Relaxed structures: Fm-3m NiSi2(110) on Fm-3m RbI(100)

4 cells of NiSi2(110) on 3 of RbI(100), with [1-10] along [001]; the film is strained by +2.1% and −3.8% in the plane and +0.7% along its normal. The learned potential PET-MAD placed the film on the substrate, for up to three pairs of terminations. DFT then relaxed up to 6 Å on each side of the interface, with the rest of the substrate held and the rest of the film rigid, and the same atoms of each slab alone.

The interface (15 I, 28 Ni, 15 Rb and 56 Si atoms), relaxed in r2SCAN+rVV10:
114
Lattice="5.1726 5.1726 0 -10.3452 5.1726 0 0 0 43.2" pbc="T T F"
Rb 0.001 0.005 6.901
I -2.587 2.59 6.877
I 2.586 2.59 6.877
Rb -5.171 5.177 6.901
Rb 0.001 5.177 6.901
I -2.587 7.763 6.877
I -0.005 0.002 10.547
Rb -2.576 2.596 10.539
Rb 2.597 2.596 10.539
I -5.178 5.175 10.547
I -0.005 5.175 10.547
Rb -2.576 7.769 10.539
Rb 0 0 14.204
I -2.586 2.586 14.204
I 2.586 2.586 14.204
Rb -5.173 5.173 14.204
Rb 0 5.173 14.204
I -2.586 7.759 14.204
Rb -2.603 7.777 17.779
I -0.047 0.052 17.895
Rb -2.623 2.631 17.926
I -5.188 5.19 17.877
I 0.019 5.161 17.896
Rb -7.748 7.753 17.926
I -2.617 7.785 21.259
Rb -0.059 5.232 21.55
Rb -5.204 5.198 21.61
Rb -5.175 10.337 21.55
I -2.682 2.683 21.765
I -7.727 7.713 21.761
Si -5.636 2.987 24.808
Ni -3.254 3.242 24.758
Si -7.405 4.767 24.807
Si -3.01 5.616 24.807
Ni -7.162 7.142 24.759
Si -4.78 7.396 24.809
Si 0.809 1.702 24.859
Si -0.88 3.508 24.859
Si 3.451 4.339 24.854
Ni -0.674 5.827 24.928
Si 1.65 6.045 24.855
Ni -4.569 9.728 24.927
Si -2.327 2.312 26.643
Si 2.255 2.898 26.643
Si -4.201 4.181 26.635
Si -6.215 6.201 26.636
Si -1.636 6.793 26.717
Si -3.608 8.762 26.717
Si -0.339 0.322 26.754
Ni -6.493 3.908 26.834
Si 0.267 4.888 26.754
Ni -3.924 6.474 26.834
Ni -0.036 2.605 26.879
Ni 2.55 5.191 26.873
Ni -3.269 3.249 28.614
Ni -7.149 7.133 28.614
Si 0.925 1.643 28.677
Si -5.544 2.956 28.66
Si -0.997 3.566 28.677
Si 3.514 4.235 28.675
Si -7.449 4.852 28.658
Si -2.968 5.529 28.658
Ni -0.695 5.852 28.667
Si 1.586 6.147 28.675
Si -4.873 7.426 28.66
Ni -4.55 9.703 28.666
Si -0.336 0.318 30.557
Si -2.323 2.306 30.556
Ni -0.036 2.604 30.556
Si 2.251 2.904 30.557
Ni -6.502 3.897 30.556
Si -4.215 4.197 30.557
Si 0.263 4.893 30.556
Ni 2.55 5.19 30.556
Si -6.203 6.186 30.556
Ni -3.916 6.483 30.556
Si -1.629 6.783 30.557
Si -3.617 8.772 30.556
Si 0.923 1.647 32.443
Si -5.542 2.94 32.443
Ni -3.268 3.251 32.445
Si -0.992 3.563 32.444
Si 3.51 4.234 32.443
Si -7.457 4.856 32.444
Si -2.956 5.527 32.443
Ni -0.681 5.838 32.445
Si 1.595 6.149 32.444
Ni -7.147 7.131 32.445
Si -4.871 7.442 32.444
Ni -4.561 9.717 32.445
Ni -0.033 2.606 34.248
Ni -6.499 3.899 34.248
Ni 2.553 5.192 34.248
Ni -3.913 6.486 34.248
Si -0.336 0.325 34.403
Si -2.316 2.304 34.401
Si 2.25 2.911 34.403
Si -4.216 4.204 34.403
Si 0.271 4.89 34.401
Si -6.195 6.183 34.401
Si -1.629 6.79 34.403
Si -3.609 8.77 34.401
Ni -3.262 3.255 36.202
Ni -0.676 5.841 36.202
Ni -7.142 7.134 36.202
Ni -4.556 9.72 36.202
Si 0.851 1.727 36.308
Si -5.615 3.02 36.308
Si -0.912 3.49 36.307
Si 3.437 4.314 36.308
Si -7.377 4.784 36.307
Si -3.029 5.607 36.308
Si 1.675 6.077 36.307
Si -4.791 7.37 36.307

The strained slab of Fm-3m NiSi2(110) alone (28 Ni and 56 Si atoms), relaxed in r2SCAN+rVV10:
84
Lattice="5.1726 5.1726 0 -10.3452 5.1726 0 0 0 25.6" pbc="T T F"
Si 0.843 1.716 7.078
Si -5.622 3.009 7.078
Ni -3.273 3.251 7.131
Si -0.923 3.493 7.078
Si 3.429 4.302 7.078
Si -7.389 4.786 7.078
Si -3.036 5.595 7.078
Ni -0.686 5.837 7.131
Si 1.663 6.079 7.078
Ni -7.152 7.13 7.131
Si -4.803 7.372 7.078
Ni -4.566 9.717 7.131
Si -0.343 0.32 8.947
Si -2.324 2.302 8.946
Si 2.243 2.906 8.947
Si -4.223 4.199 8.947
Si 0.263 4.888 8.947
Si -6.203 6.181 8.946
Si -1.636 6.785 8.947
Si -3.617 8.768 8.946
Ni -0.04 2.604 9.102
Ni -6.506 3.897 9.102
Ni 2.546 5.19 9.102
Ni -3.92 6.483 9.102
Si 0.918 1.649 10.913
Si -5.547 2.942 10.913
Ni -3.273 3.25 10.891
Si -1 3.558 10.913
Si 3.505 4.235 10.913
Si -7.465 4.851 10.913
Si -2.961 5.528 10.913
Ni -0.687 5.836 10.891
Si 1.587 6.144 10.913
Ni -7.153 7.13 10.891
Si -4.879 7.438 10.913
Ni -4.567 9.716 10.891
Si -0.341 0.316 12.803
Si -2.329 2.304 12.802
Ni -0.041 2.602 12.802
Si 2.246 2.902 12.803
Ni -6.507 3.895 12.802
Si -4.22 4.195 12.803
Si 0.258 4.891 12.802
Ni 2.545 5.188 12.802
Si -6.208 6.184 12.802
Ni -3.921 6.481 12.802
Si -1.634 6.782 12.803
Si -3.622 8.77 12.802
Si 0.918 1.645 14.689
Si -5.547 2.938 14.689
Ni -3.273 3.249 14.691
Si -0.997 3.561 14.689
Si 3.505 4.232 14.689
Si -7.463 4.854 14.689
Si -2.961 5.525 14.689
Ni -0.687 5.836 14.691
Si 1.59 6.147 14.689
Ni -7.152 7.129 14.691
Si -4.876 7.44 14.689
Ni -4.566 9.715 14.691
Ni -0.039 2.604 16.494
Ni -6.504 3.897 16.494
Ni 2.548 5.19 16.494
Ni -3.918 6.484 16.494
Si -0.342 0.323 16.649
Si -2.321 2.302 16.647
Si 2.245 2.909 16.649
Si -4.221 4.202 16.649
Si 0.265 4.888 16.647
Si -6.2 6.181 16.647
Si -1.635 6.788 16.649
Si -3.614 8.768 16.647
Ni -3.268 3.253 18.448
Ni -0.681 5.839 18.448
Ni -7.147 7.132 18.448
Ni -4.561 9.718 18.448
Si 0.846 1.725 18.554
Si -5.62 3.018 18.554
Si -0.917 3.488 18.553
Si 3.432 4.312 18.554
Si -7.383 4.782 18.553
Si -3.034 5.605 18.554
Si 1.669 6.075 18.553
Si -4.796 7.368 18.553
